Relaxed point defects in Sc2GeO5 (C2/c)

Each is one defect in a periodic cell, named by the atoms that it adds and removes. Nearby atoms may have rearranged, and its site needn't be the most stable one. Unless it was free, the lattice is the bulk crystal's, which may come from another functional.

One interstitial Ge atom (Ge13O60Sc24, charge +4), loosely relaxed in r2SCAN:
97
Lattice="0 10.4912 0 -0.6478 0 10.6346 10.918 0 0.0022" pbc="T T T"
Ge 1.896 6.498 0.389
Ge 7.212 1.149 0.491
Sc 3.658 1.506 0.583
O 0.325 7.211 0.576
Sc 10.658 1.439 0.712
O 5.724 2.117 0.665
Sc 5.455 6.716 0.701
Sc 9.208 6.77 0.7
O 1.713 2.115 0.756
O 7.283 7.392 0.795
O 8.664 1.903 1.114
O 5.503 4.709 1.055
O 8.905 4.756 1.214
O 0.077 9.982 1.213
O 3.473 9.979 1.166
O 7.037 10.037 1.201
O 3.359 6.883 1.425
O 1.989 4.927 1.53
O 3.756 2.657 2.307
Ge 5.312 3.502 2.333
O 9.302 8.054 2.361
Sc 1.679 3.058 2.581
Sc 7.284 8.615 2.617
O 10.714 2.411 2.651
Sc 8.825 3.333 2.729
O 5.347 7.806 2.669
Sc 3.444 8.712 2.726
Ge -0.154 8.998 2.671
Ge 3.108 5.611 2.903
O 1.367 8.126 2.993
O 6.78 2.939 3.078
O 4.656 4.873 3.513
O 1.8 4.767 4.027
O 9.066 4.795 4.123
O 3.303 6.982 4.138
O 7.119 10.016 4.145
O 10.517 9.975 4.135
O 1.867 1.821 4.217
O 7.363 7.102 4.198
O 3.578 9.997 4.22
O 8.806 2.136 4.549
Sc 5.415 6.759 4.53
Sc -0.208 1.445 4.591
Sc 6.864 1.562 4.682
Sc 1.27 6.946 4.732
Ge 3.361 1.158 4.848
O 4.818 2.121 4.789
Ge 8.803 6.363 4.871
O 10.251 7.351 4.859
O 0.005 3.26 5.72
Ge 1.499 4.132 5.769
O 5.387 8.424 5.76
Ge 6.906 9.371 5.804
Sc 8.867 3.706 5.995
O 6.899 3.141 6.132
O 1.514 8.397 6.107
Sc 10.396 9.074 6.112
Sc 4.976 3.721 6.158
Sc 3.435 9.089 6.157
O 2.926 3.369 6.402
O 5.168 5.755 6.414
O -0.227 0.533 6.544
O 3.158 0.548 6.532
O 6.632 0.46 6.541
O 1.287 5.73 6.473
O 8.596 5.743 6.535
O 8.376 8.651 6.451
O 8.951 2.444 7.674
O 3.498 7.695 7.682
Sc 6.919 1.925 7.933
O 4.951 2.744 7.949
Ge 5.012 6.767 7.898
Sc 1.459 7.13 7.927
Ge 10.418 1.517 7.99
Sc 3.001 1.951 8.018
Sc 8.518 7.186 8.041
O -0.405 8.024 8.004
O 6.466 7.717 8.239
O 0.969 2.487 8.257
O 3.069 0.365 9.346
O 4.778 5.753 9.334
O 10.234 0.484 9.418
O 8.649 5.72 9.439
O 6.715 0.522 9.454
O 6.992 3.35 9.543
O 1.381 5.641 9.481
O 3.028 3.068 9.817
Sc 4.966 3.791 9.799
O 1.636 8.248 9.846
Sc 1.064 3.639 9.925
O 8.538 8.374 9.85
Sc -0.485 8.995 9.934
Sc 6.583 8.961 9.961
O 9.964 3.242 10.181
Ge 8.44 4.128 10.173
O 4.539 8.41 10.155
Ge 3.047 9.3 10.152

One interstitial Ge atom (Ge13O60Sc24, charge +2), loosely relaxed in r2SCAN:
97
Lattice="0 10.4912 0 -0.6478 0 10.6346 10.918 0 0.0022" pbc="T T T"
Ge 7.275 1.108 0.441
O 5.785 2.029 0.45
Ge 1.813 6.418 0.408
O 0.299 7.296 0.465
Sc 3.772 1.507 0.595
Sc 9.16 6.875 0.606
Sc 10.769 1.485 0.654
Sc 5.304 6.711 0.719
O 1.782 2.116 0.81
O 7.224 7.377 0.763
O 8.745 1.827 1.13
O 3.266 7.073 1.114
O 5.572 4.726 1.195
O 1.511 4.815 1.238
O 8.996 4.75 1.209
O 0.064 10.026 1.198
O 3.48 9.991 1.162
O 7.039 10.018 1.178
O 3.888 2.74 2.3
O 9.267 8.087 2.316
O -0.155 3.035 2.607
Sc 1.96 3.185 2.596
Ge 5.306 3.737 2.633
Ge -0.134 5.062 2.578
O 5.295 7.721 2.634
Sc 7.208 8.559 2.587
Ge 10.752 9.001 2.638
Sc 8.648 3.203 2.691
Sc 3.381 8.558 2.684
O 6.717 2.733 2.963
O 1.32 8.087 2.951
O 1.632 4.737 4.049
O 9.016 4.795 4.038
O 1.846 1.806 4.136
O 5.043 4.726 4.072
O 3.558 10.012 4.095
O 7.109 9.99 4.11
O 10.522 10.016 4.082
O 7.325 7.095 4.172
O 8.823 2.104 4.458
Sc 5.288 6.713 4.549
O 3.362 7.37 4.504
Sc -0.174 1.461 4.651
Sc 6.826 1.505 4.67
Sc 1.42 6.865 4.651
Ge 3.323 1.101 4.833
O 4.808 2.029 4.812
Ge 8.776 6.398 4.845
O 10.282 7.293 4.804
O -0.036 3.222 5.801
Ge 1.461 4.132 5.767
O 5.432 8.425 5.816
Ge 6.922 9.341 5.774
Sc 8.837 3.694 5.962
Sc 4.967 3.773 6.043
Sc 3.412 8.936 5.969
O 6.901 3.105 6.077
O 1.438 8.383 6.096
Sc 10.42 9.022 6.05
O 2.912 3.34 6.34
O 8.387 8.571 6.365
O 6.745 0.442 6.528
O -0.276 0.532 6.522
O 3.095 0.48 6.496
O 1.289 5.725 6.482
O 5.186 5.745 6.51
O 8.592 5.709 6.487
O 8.941 2.464 7.642
O 3.48 7.68 7.649
Sc 6.896 1.933 7.911
O 4.972 2.764 7.95
Sc 1.444 7.188 7.899
Ge 10.429 1.563 7.963
Sc 3.048 1.934 7.988
Ge 4.971 6.762 7.952
Sc 8.495 7.193 7.997
O 10.432 8.025 7.956
O 1.002 2.472 8.257
O 6.46 7.679 8.262
O 3.183 0.439 9.371
O 6.851 0.487 9.41
O 10.229 0.541 9.404
O 1.358 5.702 9.419
O 4.753 5.744 9.394
O 8.657 5.73 9.415
O 7.035 3.35 9.554
O 1.554 8.542 9.563
O 3.045 3.108 9.823
O 8.502 8.394 9.804
Sc 1.109 3.687 9.937
Sc 4.983 3.773 9.855
Sc 6.526 8.946 9.934
Sc -0.483 9.033 9.859
O 9.984 3.217 10.088
Ge 8.49 4.135 10.126
O 4.506 8.428 10.094
Ge 3.014 9.341 10.132

One interstitial Ge atom (Ge13O60Sc24, charge +3, atomic moments summing to 0.8 μB), loosely relaxed in r2SCAN:
97
Lattice="0 10.4912 0 -0.6478 0 10.6346 10.918 0 0.0022" pbc="T T T"
Ge 7.273 1.102 0.429
O 5.786 2.027 0.45
Ge 1.781 6.443 0.442
O 0.276 7.324 0.488
Sc 3.78 1.502 0.586
Sc 10.776 1.458 0.639
Sc 9.151 6.902 0.595
Sc 5.297 6.715 0.718
O 1.783 2.134 0.823
O 7.219 7.379 0.757
O 8.748 1.816 1.131
O 5.61 4.733 1.196
O 3.256 7.017 1.162
O 0.061 10.021 1.195
O 3.476 9.99 1.158
O 7.044 10.015 1.168
O 9.149 4.762 1.26
O 1.362 4.855 1.319
O 3.891 2.758 2.285
O 9.271 8.071 2.326
O 10.757 2.993 2.63
Sc 1.983 3.158 2.601
Ge 5.299 3.759 2.632
Ge 10.756 4.898 2.619
O 5.297 7.729 2.634
Sc 7.206 8.564 2.582
Ge 10.755 8.994 2.636
Sc 8.612 3.154 2.673
Sc 3.386 8.562 2.687
O 1.321 8.074 2.944
O 6.704 2.752 2.978
O 9.224 4.851 3.942
O 1.456 4.76 4.008
O 1.845 1.812 4.135
O 4.994 4.735 4.068
O 7.338 7.029 4.119
O 3.552 10.013 4.103
O 7.116 9.989 4.114
O 10.529 10.019 4.076
O 8.812 2.129 4.446
Sc 5.295 6.717 4.549
O 3.371 7.377 4.512
Sc -0.18 1.453 4.637
Sc 6.81 1.5 4.679
Sc 1.437 6.898 4.67
Ge 3.321 1.102 4.839
O 4.805 2.03 4.812
Ge 8.815 6.432 4.818
O 10.312 7.326 4.785
O -0.052 3.202 5.812
Ge 1.422 4.137 5.767
O 5.445 8.426 5.812
Ge 6.932 9.345 5.781
Sc 8.837 3.68 5.972
Sc 4.96 3.783 6.039
Sc 3.425 8.942 5.981
O 6.9 3.114 6.073
O 1.446 8.393 6.118
Sc 10.43 9.032 6.059
O 2.894 3.352 6.294
O 8.392 8.535 6.332
O 8.613 5.694 6.43
O 6.767 0.447 6.537
O -0.292 0.543 6.517
O 3.091 0.488 6.502
O 1.292 5.728 6.48
O 5.189 5.747 6.507
O 8.941 2.488 7.651
O 3.479 7.678 7.654
Sc 6.894 1.945 7.918
O 4.972 2.779 7.949
Sc 1.45 7.182 7.916
Ge 10.432 1.576 7.955
Sc 3.048 1.944 7.982
Ge 4.971 6.76 7.952
Sc 8.492 7.186 7.984
O 10.432 8.014 7.955
O 1.004 2.491 8.25
O 6.463 7.675 8.253
O 3.16 0.442 9.364
O 6.854 0.489 9.399
O 10.243 0.543 9.391
O 4.751 5.746 9.396
O 8.652 5.731 9.423
O 1.334 5.693 9.47
O 7.052 3.354 9.607
O 1.551 8.509 9.595
O 3.045 3.113 9.826
O 8.497 8.397 9.785
Sc -0.487 9.031 9.847
Sc 1.109 3.681 9.929
Sc 4.986 3.781 9.859
Sc 6.516 8.944 9.922
O 9.998 3.201 10.087
Ge 8.525 4.138 10.132
O 4.497 8.427 10.094
Ge 3.008 9.343 10.127

One interstitial Ge atom (Ge13O60Sc24, charge +1, atomic moments summing to 0.7 μB), loosely relaxed in r2SCAN:
97
Lattice="0 10.4912 0 -0.6478 0 10.6346 10.918 0 0.0022" pbc="T T T"
Ge 7.264 1.098 0.439
Ge 1.826 6.449 0.379
O 5.773 2.02 0.451
O 0.311 7.325 0.45
Sc 3.741 1.523 0.624
Sc 9.173 6.786 0.643
Sc 10.764 1.511 0.68
Sc 5.313 6.695 0.723
O 1.773 2.153 0.809
O 7.229 7.363 0.774
O 8.736 1.795 1.132
O 8.656 4.68 1.107
O 3.277 7.093 1.101
O 5.507 4.713 1.188
O 0.084 10.042 1.197
O 3.479 9.99 1.181
O 7.012 10.007 1.175
O 1.506 4.876 1.256
O 3.859 2.753 2.317
O 9.272 8.107 2.308
O -0.161 2.97 2.622
Sc 1.907 3.266 2.641
Sc 8.688 3.261 2.648
Ge 5.304 3.718 2.635
Ge -0.13 5.364 2.568
O 5.297 7.709 2.636
Sc 7.214 8.551 2.577
Ge -0.16 9.018 2.631
Sc 3.38 8.545 2.694
O 6.733 2.729 2.944
O 1.316 8.083 2.948
O 9.016 4.84 4.021
O 1.855 1.8 4.139
O 5.116 4.717 4.081
O 3.563 10.007 4.095
O 7.115 9.992 4.091
O 10.526 10.036 4.073
O 1.972 4.686 4.175
O 7.323 7.124 4.192
O 8.821 2.133 4.465
Sc 5.287 6.701 4.547
O 3.363 7.362 4.496
Sc -0.171 1.504 4.601
Sc 6.846 1.517 4.647
Sc 1.416 6.774 4.621
Ge 3.325 1.097 4.836
O 4.812 2.024 4.811
O 10.278 7.313 4.81
Ge 8.772 6.417 4.864
O -0.011 3.241 5.777
Ge 1.516 4.112 5.811
O 5.432 8.421 5.811
Ge 6.927 9.331 5.751
Sc 8.849 3.696 5.945
Sc 4.97 3.757 6.047
Sc 3.402 8.92 5.956
Sc 10.437 9.036 6.031
O 6.906 3.103 6.077
O 1.439 8.366 6.085
O 2.937 3.314 6.44
O 8.392 8.576 6.366
O 6.747 0.43 6.503
O -0.265 0.548 6.503
O 3.102 0.464 6.498
O 1.244 5.709 6.502
O 5.187 5.734 6.512
O 8.586 5.711 6.495
O 8.947 2.468 7.628
O 3.481 7.667 7.642
Sc 6.894 1.904 7.89
Sc 1.438 7.195 7.882
Ge 10.43 1.56 7.953
Sc 3.049 1.91 8.014
O 4.972 2.724 7.953
Ge 4.973 6.754 7.952
Sc 8.506 7.197 8.009
O -0.483 8.044 7.951
O 0.993 2.478 8.27
O 6.463 7.668 8.263
O 3.169 0.428 9.4
O 6.843 0.465 9.41
O 10.221 0.553 9.405
O 1.368 5.704 9.406
O 4.759 5.733 9.392
O 8.687 5.712 9.402
O 7.007 3.312 9.472
O 1.557 8.531 9.572
O 3.035 3.106 9.827
O 8.504 8.374 9.812
Sc 4.976 3.755 9.854
Sc 6.54 8.922 9.948
Sc -0.497 9.042 9.861
Sc 1.089 3.693 9.952
O 9.954 3.239 10.117
Ge 8.428 4.114 10.094
O 4.508 8.417 10.093
Ge 3.016 9.329 10.155

O in place of one Sc atom (Ge12O61Sc23, charge +1, atomic moments summing to 1.7 μB), loosely relaxed in r2SCAN:
96
Lattice="0 10.4912 0 -0.6478 0 10.6346 10.918 0 0.0022" pbc="T T T"
Ge 1.939 6.844 0.148
Ge 7.264 1.113 0.472
O 5.748 1.981 0.472
O 0.286 7.262 0.485
Sc 10.772 1.438 0.667
O 1.721 2.055 0.671
Sc 9.181 6.782 0.667
Sc 3.664 1.551 0.758
Sc 5.341 6.654 0.79
O 7.241 7.349 0.806
O 8.715 1.898 1.1
O 0.024 9.949 1.149
O 8.938 4.762 1.2
O 3.289 6.975 1.224
O 3.467 9.956 1.193
O 7.081 10.007 1.211
O 5.509 4.681 1.26
O 1.436 4.812 1.6
O 9.278 8.041 2.35
O 3.904 2.576 2.449
O 10.664 2.25 2.638
O 1.748 4.07 2.624
Sc 7.233 8.553 2.623
Ge 10.746 8.993 2.633
Sc 8.737 3.347 2.7
Ge 5.245 3.659 2.705
O 5.31 7.737 2.672
Sc 3.4 8.582 2.736
O 1.338 8.106 2.908
O 6.791 2.82 3.006
O 1.637 4.823 3.887
O 5.034 4.732 4.121
O 9.005 4.8 4.083
O 7.143 10.002 4.128
O 10.556 9.982 4.099
O 3.388 10.116 4.089
O 7.329 7.135 4.244
O 8.854 2.124 4.489
O 1.855 2.166 4.548
O 3.366 7.422 4.52
Sc -0.146 1.455 4.622
Sc 5.288 6.712 4.589
Sc 1.402 6.906 4.587
Sc 6.887 1.547 4.676
Ge 3.333 1.222 4.849
Ge 8.799 6.383 4.835
O 10.286 7.314 4.799
O 4.875 2.047 4.891
Ge 1.576 3.862 5.582
O -0.051 3.245 5.797
O 5.411 8.486 5.821
Ge 6.931 9.364 5.796
Sc 8.872 3.713 5.971
Sc 3.398 8.991 5.992
O 6.942 3.119 6.128
Sc 5.024 3.792 6.105
O 1.434 8.338 6.109
Sc 10.411 9.02 6.065
O 1.394 5.583 6.221
O 8.393 8.614 6.433
O -0.254 0.503 6.531
O 3.163 0.514 6.516
O 6.769 0.464 6.541
O 3.013 3.445 6.5
O 8.616 5.737 6.502
O 5.217 5.78 6.549
O 8.968 2.465 7.667
Sc 1.433 6.99 7.729
O 3.435 7.647 7.664
Sc 6.922 1.929 7.943
Ge -0.47 1.547 7.952
Sc 3.077 1.943 8.04
O 5.003 2.74 8.01
Ge 4.951 6.762 8.006
Sc 8.473 7.158 8.01
O -0.442 7.933 7.967
O 1.011 2.465 8.268
O 6.437 7.691 8.287
O 3.088 0.4 9.376
O 6.845 0.46 9.443
O 10.211 0.482 9.354
O 4.746 5.732 9.443
O 8.638 5.71 9.419
O 1.342 5.656 9.471
O 7.019 3.343 9.56
O 1.597 8.366 9.705
O 8.492 8.354 9.814
Sc -0.563 9.02 9.838
O 3.045 3.1 9.874
Sc 4.975 3.735 9.926
Sc 1.092 3.607 9.992
Sc 6.542 8.927 9.98
O 9.975 3.233 10.141
O 4.51 8.388 10.13
Ge 8.466 4.117 10.162
Ge 3.058 9.349 10.172

O in place of one Sc atom (Ge12O61Sc23, charge +3, atomic moments summing to 1.8 μB), loosely relaxed in r2SCAN:
96
Lattice="0 10.4912 0 -0.6478 0 10.6346 10.918 0 0.0022" pbc="T T T"
O 0.276 7.196 0.266
Ge 7.199 1.144 0.47
O 5.703 2.087 0.468
Sc 9.128 6.803 0.589
Sc 10.651 1.423 0.72
Sc 3.751 1.521 0.739
Sc 5.27 6.742 0.72
O 7.197 7.387 0.771
O 1.735 2.021 0.892
O 8.677 1.871 1.094
O 3.226 7.153 1.099
O 8.99 4.735 1.168
O 5.505 4.755 1.204
O 0.11 9.96 1.193
O 3.447 10.03 1.202
O 6.983 10.053 1.21
Ge 1.569 6.623 1.278
O 1.367 4.951 1.584
O 3.782 2.845 2.343
O 9.264 8.049 2.288
O 10.749 2.413 2.643
O 5.301 7.759 2.65
Sc 7.221 8.572 2.591
Ge 10.727 8.952 2.622
Sc 8.83 3.312 2.71
Sc 1.731 3.354 2.676
Ge 5.292 3.741 2.655
Sc 3.47 8.583 2.722
O 1.258 7.809 2.752
O 6.781 2.818 2.958
O 5.058 4.741 4.102
O 9.06 4.756 4.136
O -0.224 9.931 4.075
O 7.164 10.026 4.105
O 3.473 10.056 4.086
O 7.341 7.083 4.153
O 1.862 1.934 4.292
O 1.607 4.732 4.251
O 3.328 7.382 4.479
Sc -0.162 1.431 4.556
O 8.854 2.153 4.55
Sc 5.308 6.717 4.557
Sc 6.885 1.561 4.655
Sc 1.4 6.749 4.74
O 10.309 7.291 4.748
Ge 3.338 1.155 4.838
O 4.841 2.053 4.818
Ge 8.802 6.376 4.819
O 5.426 8.471 5.759
Ge 6.931 9.374 5.766
Ge 1.485 4.111 5.912
O 0.016 3.114 6.029
Sc 8.842 3.729 6.003
Sc 3.413 8.941 5.953
Sc 10.396 8.982 6.042
Sc 4.992 3.807 6.054
O 1.441 8.354 6.132
O 6.921 3.125 6.151
O 8.379 8.563 6.338
O 3.159 0.482 6.504
O 6.768 0.469 6.529
O 10.474 0.473 6.491
O 2.972 3.399 6.48
O 8.613 5.746 6.491
O 5.217 5.778 6.515
O 1.232 5.713 6.626
O 3.487 7.693 7.636
O 8.937 2.514 7.838
Ge 10.377 1.469 7.942
Sc 6.839 1.92 7.945
Ge 4.987 6.803 7.947
Sc 1.45 7.279 7.896
O 10.42 8.008 7.943
Sc 3.084 1.893 7.961
O 0.987 2.393 8.024
O 4.948 2.764 8.028
Sc 8.459 7.206 7.987
O 6.439 7.767 8.237
O 2.066 5.296 9.302
O 6.775 0.501 9.444
O 10.252 0.517 9.418
O 8.546 5.722 9.37
O 4.814 5.793 9.403
O 3.163 0.549 9.468
O 1.557 8.658 9.479
O 6.978 3.35 9.558
O 2.915 3.241 9.825
O 8.479 8.391 9.805
Sc -0.493 8.991 9.825
Sc 5.039 3.855 9.889
O 1.791 4.206 9.883
O 9.904 3.137 9.956
Sc 6.518 8.961 9.956
Ge 8.433 4.143 10.12
O 4.473 8.48 10.119
Ge 2.991 9.401 10.148

O in place of one Sc atom (Ge12O61Sc23, charge -1), loosely relaxed in r2SCAN:
96
Lattice="0 10.4912 0 -0.6478 0 10.6346 10.918 0 0.0022" pbc="T T T"
O 0.37 7.179 0.326
O 5.681 2.11 0.45
Ge 7.176 1.163 0.472
Ge 1.824 6.24 0.627
Sc 9.212 6.766 0.632
Sc 10.766 1.51 0.699
Sc 3.593 1.594 0.725
Sc 5.3 6.756 0.729
O 7.245 7.384 0.784
O 8.652 1.848 1.124
O 1.74 1.932 1.054
O 3.262 7.13 1.135
O 8.931 4.746 1.164
O 5.532 4.784 1.216
O 0.067 9.939 1.184
O 3.497 10.011 1.221
O 6.992 10.048 1.207
O 1.417 4.889 1.568
O 9.296 8.02 2.323
O 3.783 2.861 2.364
Sc 1.692 3.276 2.638
Ge 5.279 3.752 2.644
Sc 7.243 8.564 2.591
Ge -0.15 8.963 2.643
O 10.675 2.469 2.703
Sc 8.8 3.296 2.683
O 5.312 7.751 2.652
Sc 3.364 8.554 2.708
O 6.734 2.79 2.948
O 1.318 8.011 2.955
O 5.09 4.758 4.098
O 8.926 4.775 4.093
O 3.514 10.034 4.111
O 7.129 10.011 4.112
O 10.534 9.962 4.091
O 1.674 4.738 4.239
O 7.35 7.149 4.207
O 1.822 1.855 4.29
O 8.759 2.125 4.527
O 3.369 7.363 4.514
Sc -0.229 1.466 4.595
Sc 5.313 6.729 4.55
Sc 6.823 1.559 4.652
Sc 1.412 6.745 4.653
O 4.79 2.056 4.82
Ge 8.793 6.366 4.841
O 10.303 7.259 4.816
Ge 3.302 1.13 4.872
O -0.099 3.228 5.805
O 5.445 8.451 5.808
Ge 6.941 9.373 5.783
Ge 1.419 4.097 5.89
Sc 8.807 3.687 5.977
Sc 3.415 8.94 5.959
O 6.848 3.124 6.111
Sc 4.937 3.795 6.063
O 1.461 8.353 6.128
Sc 10.427 9.022 6.06
O 2.929 3.389 6.435
O 8.396 8.608 6.402
O 3.179 0.468 6.54
O 6.702 0.465 6.528
O 10.489 0.481 6.523
O 8.579 5.736 6.51
O 5.226 5.774 6.522
O 1.24 5.703 6.627
O 8.886 2.424 7.64
O 3.518 7.695 7.643
Sc 6.86 1.956 7.932
Ge 5.02 6.809 7.948
Sc 1.481 7.232 7.902
Ge 10.387 1.53 8.002
Sc 2.958 1.949 8.005
O 4.939 2.813 8.01
Sc 8.526 7.183 8.023
O -0.459 7.984 7.966
O 1.038 2.253 8.062
O 6.486 7.748 8.263
O 6.757 0.508 9.442
O 10.185 0.459 9.405
O 1.735 4.205 9.418
O 8.66 5.696 9.394
O 4.849 5.806 9.404
O 3.197 0.564 9.482
O 7.008 3.398 9.526
O 1.614 8.646 9.497
O 1.914 5.68 9.619
O 2.921 3.414 9.833
O 8.524 8.361 9.835
Sc 5.037 3.847 9.863
Sc -0.448 9.008 9.887
Sc 6.575 8.963 9.976
O 9.928 3.076 10.053
Ge 8.533 4.081 10.132
O 4.521 8.49 10.108
Ge 3.04 9.43 10.17

O in place of one Sc atom (Ge12O61Sc23, charge -3), loosely relaxed in r2SCAN:
96
Lattice="0 10.4912 0 -0.6478 0 10.6346 10.918 0 0.0022" pbc="T T T"
Ge 7.257 1.123 0.469
O 0.234 7.288 0.507
Sc 3.647 1.642 0.64
O 5.774 2.039 0.553
Sc 5.177 6.681 0.626
Sc 9.13 6.76 0.641
Sc 10.823 1.519 0.707
Ge 1.657 6.255 0.664
O 7.172 7.347 0.771
O 1.767 1.923 1.09
O 8.713 1.803 1.159
O 8.909 4.725 1.163
O 5.521 4.76 1.203
O 3.164 7.054 1.155
O 0.009 9.951 1.202
O 3.496 9.965 1.226
O 7.04 10 1.185
O 1.27 4.93 1.671
O 9.226 8.011 2.35
O 3.794 2.868 2.366
Sc 1.722 3.283 2.65
Ge 5.295 3.736 2.636
O 5.254 7.706 2.622
Sc 7.173 8.517 2.562
Ge 10.721 8.936 2.644
O 10.698 2.474 2.712
Sc 8.823 3.283 2.687
Sc 3.321 8.526 2.704
O 6.765 2.808 2.974
O 1.282 8.015 2.985
O 5.105 4.741 4.093
O 8.905 4.782 4.083
O 10.514 9.941 4.102
O 3.497 10.017 4.113
O 7.116 9.995 4.08
O 7.32 7.137 4.209
O 1.83 1.837 4.3
O 1.724 4.698 4.292
O 8.772 2.097 4.517
Sc 5.277 6.714 4.531
O 3.349 7.337 4.514
Sc -0.214 1.44 4.581
Sc 6.837 1.54 4.641
Sc 1.406 6.702 4.686
O 4.803 2.028 4.804
Ge 8.774 6.372 4.84
O 10.293 7.244 4.816
Ge 3.305 1.111 4.901
O -0.118 3.228 5.725
O 5.437 8.453 5.753
Ge 6.949 9.343 5.751
Sc 8.813 3.678 5.957
Ge 1.418 4.05 5.954
Sc 3.389 8.936 5.97
O 6.872 3.101 6.093
Sc 4.954 3.768 6.057
O 1.465 8.32 6.138
Sc 10.474 8.999 6.095
O 2.966 3.376 6.439
O 8.412 8.584 6.362
O 6.743 0.436 6.509
O -0.349 0.487 6.539
O 8.564 5.725 6.506
O 5.246 5.758 6.494
O 3.177 0.461 6.563
O 1.183 5.679 6.61
O 8.911 2.421 7.623
O 3.582 7.715 7.615
Sc 6.883 1.933 7.922
Ge 5.056 6.786 7.93
Ge -0.471 1.586 7.991
O 1.016 2.487 7.971
O 4.993 2.774 7.954
Sc 1.565 7.12 8.014
Sc 8.533 7.185 8.022
O 10.429 7.989 7.991
Sc 2.97 2.033 8.121
O 6.495 7.792 8.194
O 2.615 5.869 9.285
O 3.172 0.473 9.437
O 6.789 0.467 9.432
O 10.283 0.491 9.391
O 8.627 5.686 9.402
O 5.081 5.765 9.376
O 1.545 8.635 9.535
O 7.022 3.297 9.555
O 1.16 5.705 9.578
O 8.477 8.355 9.835
O 3.119 3.065 9.864
Sc 4.956 3.751 9.877
Sc -0.488 9.007 9.888
Sc 6.529 8.922 9.965
O 9.929 3.083 10.057
Ge 8.512 4.059 10.128
O 4.478 8.439 10.089
Ge 2.995 9.386 10.181

O in place of one Sc atom (Ge12O61Sc23, charge -5), loosely relaxed in r2SCAN:
96
Lattice="0 10.4912 0 -0.6478 0 10.6346 10.918 0 0.0022" pbc="T T T"
Ge 7.242 1.12 0.421
Ge 1.796 6.385 0.447
O 0.314 7.311 0.361
O 5.751 2.038 0.471
Sc 9.224 6.838 0.58
Sc 10.757 1.469 0.719
Sc 3.698 1.562 0.663
Sc 5.314 6.74 0.703
O 7.243 7.384 0.726
O 1.786 2.108 0.774
O 8.684 1.886 1.028
O 3.276 7.166 1.017
O 5.546 4.767 1.185
O 8.862 4.821 1.208
O 0.1 9.956 1.157
O 3.459 9.987 1.179
O 7.071 10.016 1.171
O 1.661 4.833 1.276
O 3.808 2.858 2.275
O 9.301 8.041 2.264
O 10.716 2.678 2.375
Ge 5.295 3.718 2.612
O 5.322 7.714 2.606
Sc 7.278 8.53 2.572
Ge -0.122 8.977 2.628
Sc 1.644 3.236 2.733
Sc 3.357 8.524 2.701
Sc 8.88 3.218 2.777
O 6.744 2.772 2.913
O 1.335 7.956 2.914
O 1.944 1.696 3.95
O 5.055 4.727 4.058
O 9.014 4.714 4.123
O 7.377 7.072 4.102
O 10.478 9.862 4.089
O 3.613 9.96 4.111
O 7.089 9.977 4.066
O 1.319 4.556 4.293
O 3.403 7.296 4.432
O 8.743 2.133 4.487
Sc 5.339 6.685 4.541
Sc 6.899 1.596 4.655
Sc 1.444 6.605 4.68
Ge 3.284 1.099 4.824
O 4.801 2.017 4.809
O 10.309 7.131 4.83
Ge 8.778 6.279 4.87
Ge 6.935 9.358 5.74
O 5.458 8.397 5.783
Sc 3.379 8.883 5.928
Sc 10.467 9.018 5.899
Sc 9.096 3.558 5.988
Sc 4.879 3.725 6.041
O 1.467 8.257 6.03
O 0.073 2.48 6.106
O 6.858 3.122 6.126
Ge 1.17 4.026 6.076
O 2.812 3.193 6.364
O 8.397 8.615 6.357
O 3.167 0.413 6.499
O 6.694 0.433 6.51
O 2.042 5.69 6.468
O 5.159 5.729 6.496
O 8.196 5.746 6.456
O -0.316 4.823 6.722
O -0.071 10.423 7.164
O 8.903 2.275 7.661
O 3.519 7.755 7.68
Ge -0.365 1.545 7.767
Sc 1.429 7.03 7.818
Sc 6.913 1.962 7.864
Ge 4.964 6.768 7.917
Sc 8.52 7.109 7.931
O 10.429 7.788 7.929
Sc 3.021 1.917 7.998
O 4.937 2.783 7.966
O 6.446 7.683 8.252
O 1.075 2.383 8.462
O 3.259 0.461 9.427
O 6.738 0.478 9.383
O 1.415 5.698 9.441
O 8.572 5.713 9.405
O 4.754 5.758 9.374
O 1.563 8.628 9.439
O 10.169 0.666 9.454
O 7.004 3.367 9.515
Sc -0.475 9.158 9.599
O 8.51 8.422 9.741
O 3.066 3.137 9.857
Sc 4.964 3.771 9.858
Sc 6.564 8.94 9.908
Sc 1.082 3.685 10.033
O 9.97 3.306 10.13
O 4.521 8.473 10.124
Ge 2.997 9.354 10.134
Ge 8.439 4.131 10.208
